Relaxed structures: Pmmn CuTe(001) on I-42d CaGeN2(001)

7 cells of CuTe(001) on 3 of CaGeN2(001), with [2-10] along [1-10]; the film is strained by +2.2% and −2.6% in the plane and +0.2% along its normal. The learned potential PET-MAD placed the film on the substrate, for up to three pairs of terminations. DFT then relaxed up to 6 Å on each side of the interface, with the rest of the substrate held and the rest of the film rigid, and the same atoms of each slab alone.

The interface (33 Ca, 28 Cu, 33 Ge, 66 N and 28 Te atoms), relaxed in r2SCAN+rVV10:
188
Lattice="5.4352 5.4352 0 -10.8705 5.4352 0 0 0 46.08" pbc="T T F"
N 0.778 1.96 7.136
N -4.657 7.395 7.136
N 0.778 7.395 7.136
Ca -2.644 2.735 7.521
Ca -8.079 8.17 7.521
Ca -2.644 8.17 7.521
Ge 0.262 0.447 7.809
Ge -5.173 5.882 7.809
Ge 0.262 5.882 7.809
N -4.08 4.582 8.521
N 1.356 4.582 8.521
N -4.08 10.017 8.521
N -1.347 0.88 8.611
N -6.782 6.315 8.611
N -1.347 6.315 8.611
Ca -5.331 2.784 9.457
Ca 0.104 2.784 9.457
Ge -8.136 5.411 9.48
Ge -2.701 5.411 9.48
Ge 2.734 5.411 9.48
Ca -5.331 8.219 9.457
N -7.237 4.009 10.299
N -1.802 4.009 10.299
N 3.634 4.009 10.299
N -9.057 6.72 10.436
N -3.622 6.72 10.436
N 1.813 6.72 10.436
Ge -2.707 2.687 11.253
Ca -5.457 5.439 11.26
Ca -0.022 5.439 11.26
Ca 5.413 5.439 11.26
Ge -8.142 8.123 11.253
Ge -2.707 8.123 11.253
N -4.084 3.634 12.102
N 1.351 3.634 12.102
N -4.084 9.069 12.102
N -1.369 1.784 12.176
N -6.804 7.22 12.176
N -1.369 7.22 12.176
Ge -5.435 2.718 13.02
Ge 0 2.718 13.02
Ca -8.153 5.435 13.02
Ca -2.718 5.435 13.02
Ca 2.718 5.435 13.02
Ge -5.435 8.153 13.02
N 0.928 1.359 13.903
N -6.364 4.076 13.903
N -0.928 4.076 13.903
N -4.507 6.794 13.903
N 0.929 6.794 13.903
N -6.364 9.512 13.903
Ge 0 0 14.787
Ca -2.718 2.718 14.787
Ca 2.718 2.718 14.787
Ge -5.435 5.435 14.787
Ge 0 5.435 14.787
Ca -2.718 8.153 14.787
N -1.359 0.928 15.67
N -4.076 4.507 15.67
N 1.359 4.507 15.67
N -6.794 6.364 15.67
N -1.359 6.364 15.67
N -4.076 9.942 15.67
Ca -5.435 2.718 16.553
Ca 0 2.718 16.553
Ge -8.153 5.435 16.553
Ge -2.718 5.435 16.553
Ge 2.718 5.435 16.553
Ca -5.435 8.153 16.553
N -7.224 4.076 17.437
N -1.789 4.076 17.437
N 3.646 4.076 17.437
N -9.081 6.794 17.437
N -3.646 6.794 17.437
N 1.789 6.794 17.437
Ca 0 0 18.32
Ge -2.718 2.718 18.32
Ge 2.718 2.718 18.32
Ca -5.435 5.435 18.32
Ca 0 5.435 18.32
Ge -2.718 8.153 18.32
N -1.359 1.789 19.203
N -4.076 3.646 19.203
N 1.359 3.646 19.203
N -6.794 7.224 19.203
N -1.359 7.224 19.203
N -4.076 9.081 19.203
Ge -5.435 2.718 20.087
Ge 0 2.718 20.087
Ca -8.153 5.435 20.087
Ca -2.718 5.435 20.087
Ca 2.718 5.435 20.087
Ge -5.435 8.153 20.087
N -6.405 4.083 20.898
N 0.912 1.378 21.025
N -0.924 4.048 20.977
N -4.534 6.768 20.963
N 0.928 6.783 20.967
N -6.355 9.485 21.013
Ge -5.5 5.409 21.829
Ge -0.02 5.426 21.833
Ca -2.776 2.743 21.888
Ca 2.71 2.721 21.878
Ge 5.397 5.445 21.884
Ca -2.781 8.19 21.872
N -1.47 6.362 22.518
N -1.465 0.913 22.666
N -6.843 6.326 22.726
N -4.244 4.474 22.823
N 1.309 4.558 22.84
N -4.135 10.02 22.854
Ca 0.065 2.638 23.456
Ge -2.791 5.476 23.473
Ca -5.498 8.193 23.559
Ge -8.163 5.446 23.706
Ge 2.694 5.454 23.7
Ca -0.073 7.897 23.737
N -3.685 6.906 24.238
N -1.887 4.136 24.297
N -7.301 4.008 24.563
N 3.649 4.155 24.609
N -8.936 6.923 24.57
N 1.865 6.884 24.613
Ge -2.246 2.58 25.179
Ca -5.342 5.346 25.167
Ge -2.695 7.97 25.354
Ge -7.798 8.06 25.479
Ca 0.089 0.233 25.689
N -0.606 2.324 25.746
Ca -0.132 4.901 25.713
N -1.259 7 25.933
N -6.212 7.259 25.896
Te -4.951 8.27 27.161
Te -0.532 7.453 27.803
Te 2.339 3.787 28.016
Te -5.049 4.874 28.3
Te -9.053 5.683 28.331
Te -2.213 1.334 28.427
Te -1.407 4.275 28.509
Cu -4.726 7.156 29.639
Cu -2.286 8.171 29.566
Cu -6.464 8.996 29.615
Cu -7.043 5.391 29.797
Cu -0.212 0.676 29.91
Cu 0.638 4.112 30.033
Cu -3.312 4.626 30.137
Cu -8.648 7.56 30.1
Cu -0.916 6.17 30.349
Cu 1.479 7.115 30.261
Cu -4.104 9.584 30.395
Cu -1.635 2.714 30.711
Cu -5.557 3.502 30.664
Cu 2.931 5.245 30.756
Te -3.103 6.728 31.633
Te -6.587 7.187 31.65
Te 0.494 2.347 32.03
Te -7.515 4.234 32.09
Te 0.804 5.522 32.201
Te -5.911 10.181 32.16
Te -3.594 3.282 32.312
Te -2.087 1.309 35.327
Te 2.571 3.639 35.327
Te -1.311 4.415 35.327
Te -5.193 5.192 35.327
Te -9.075 5.968 35.327
Te -0.534 7.521 35.327
Te -4.417 8.298 35.327
Cu -0.143 0.935 36.986
Cu 0.633 4.041 36.986
Cu -3.249 4.817 36.986
Cu -7.131 5.594 36.986
Cu 1.41 7.147 36.986
Cu -2.472 7.923 36.986
Cu -6.355 8.7 36.986
Cu -1.705 2.869 37.502
Cu -5.587 3.646 37.502
Cu 2.954 5.199 37.502
Cu -0.928 5.975 37.502
Cu -4.81 6.752 37.502
Cu -8.693 7.528 37.502
Cu -4.034 9.857 37.502
Te 0.237 2.477 39.17
Te -3.646 3.253 39.17
Te -7.528 4.03 39.17
Te 1.013 5.583 39.17
Te -2.869 6.359 39.17
Te -6.751 7.136 39.17
Te -5.975 10.242 39.17

The strained slab of Pmmn CuTe(001) alone (28 Cu and 28 Te atoms), relaxed in r2SCAN+rVV10:
56
Lattice="5.4352 5.4352 0 -10.8705 5.4352 0 0 0 24" pbc="T T F"
Te -2.15 1.254 6.569
Te 2.511 3.587 6.574
Te -1.365 4.361 6.572
Te -5.249 5.135 6.567
Te -9.136 5.911 6.565
Te -0.597 7.467 6.571
Te -4.48 8.245 6.573
Cu -0.206 0.872 8.228
Cu 0.573 3.972 8.235
Cu -3.305 4.758 8.23
Cu -7.191 5.53 8.226
Cu 1.345 7.08 8.23
Cu -2.54 7.85 8.23
Cu -6.421 8.625 8.233
Cu -1.763 2.806 8.748
Cu -5.639 3.592 8.744
Cu 2.904 5.145 8.748
Cu -0.981 5.915 8.75
Cu -4.869 6.682 8.749
Cu -8.754 7.455 8.748
Cu -4.084 9.806 8.744
Te 0.179 2.42 10.4
Te -3.703 3.196 10.397
Te -7.582 3.97 10.394
Te 0.962 5.526 10.399
Te -2.923 6.305 10.4
Te -6.809 7.08 10.399
Te -6.027 10.181 10.396
Te -2.15 1.251 13.54
Te 2.508 3.58 13.54
Te -1.374 4.357 13.54
Te -5.256 5.133 13.54
Te -9.139 5.91 13.54
Te -0.598 7.463 13.54
Te -4.48 8.239 13.54
Cu -0.206 0.877 15.2
Cu 0.57 3.983 15.2
Cu -3.312 4.759 15.2
Cu -7.194 5.536 15.2
Cu 1.347 7.089 15.2
Cu -2.536 7.865 15.2
Cu -6.418 8.642 15.2
Cu -1.768 2.811 15.715
Cu -5.65 3.587 15.715
Cu 2.891 5.14 15.715
Cu -0.991 5.917 15.715
Cu -4.874 6.693 15.715
Cu -8.756 7.47 15.715
Cu -4.097 9.799 15.715
Te 0.173 2.419 17.383
Te -3.709 3.195 17.383
Te -7.591 3.972 17.383
Te 0.95 5.525 17.383
Te -2.932 6.301 17.383
Te -6.815 7.077 17.383
Te -6.038 10.183 17.383
